Relaxed point defects in InAsMgTe (Pmn21)

Each is one defect in a periodic cell, named by the atoms that it adds and removes. Nearby atoms may have rearranged, and its site needn't be the most stable one. Unless it was free, the lattice is the bulk crystal's, which may come from another functional.

One Te vacancy (As16In16Mg16Te15), relaxed in r2SCAN+rVV10:
63
Lattice="-8.7114 7.7987 7.1873 -17.4228 15.5974 0 0 -15.5974 -14.3745" pbc="T T T"
As -8.713 -7.033 -11.716
Te -10.83 -3.198 -11.659
Te -2.23 -10.933 -11.62
As -17.424 0.597 -11.619
In -6.566 -8.189 -10.731
Mg -8.713 -4.694 -10.652
In -15.202 -0.416 -10.583
As -6.51 -8.532 -8.104
As -10.904 -0.732 -8.064
As -2.118 -8.663 -8.027
As -15.433 -0.504 -7.97
Te -8.713 -4.701 -7.828
Mg -19.34 4.382 -7.265
Mg -15.509 4.382 -7.265
Mg -11.009 -3.185 -7.238
Mg -6.416 -3.185 -7.238
In -17.424 1.353 -7.249
In -4.315 -7.457 -7.088
In -13.107 0.381 -7.102
In -8.713 -7.563 -7.039
Mg -8.713 -4.67 -4.744
Te -2.172 -3.119 -4.49
As -13.046 0.684 -4.468
As -8.713 0.7 -4.461
Te -15.307 4.601 -4.472
Te -10.908 4.693 -4.471
As -21.758 8.468 -4.473
As -17.424 8.499 -4.453
Te -6.484 -3.134 -4.433
Mg -13.065 3.152 -3.673
Mg -8.713 3.187 -3.689
Mg -21.733 10.93 -3.664
Mg -17.424 10.976 -3.657
In -19.587 7.328 -3.503
In -15.261 7.328 -3.503
In -10.877 -0.418 -3.446
In -6.549 -0.418 -3.446
As -2.205 -0.734 -0.917
Te -12.966 3.098 -0.878
Te -8.713 3.11 -0.901
As -15.233 7.066 -0.877
Te -21.883 10.909 -0.873
Te -17.424 10.914 -0.858
As -6.596 -0.864 -0.84
As -10.704 7.294 -0.783
Mg -10.811 4.755 -0.096
Mg -6.615 4.755 -0.096
Mg -19.661 12.404 -0.077
Mg -15.187 12.404 -0.077
In -4.399 0.342 0.099
In -8.713 0.407 0.114
In -17.424 8.186 0.104
In -13.03 8.18 0.085
Te -6.542 4.679 2.698
As -13.091 8.483 2.719
Te -15.229 12.492 2.716
As -21.802 16.267 2.714
Mg -13.072 10.95 3.514
Mg -21.827 18.728 3.524
In -10.859 7.408 3.644
In -19.646 15.181 3.791
Te -13.171 10.896 6.309
Te -21.677 18.707 6.314
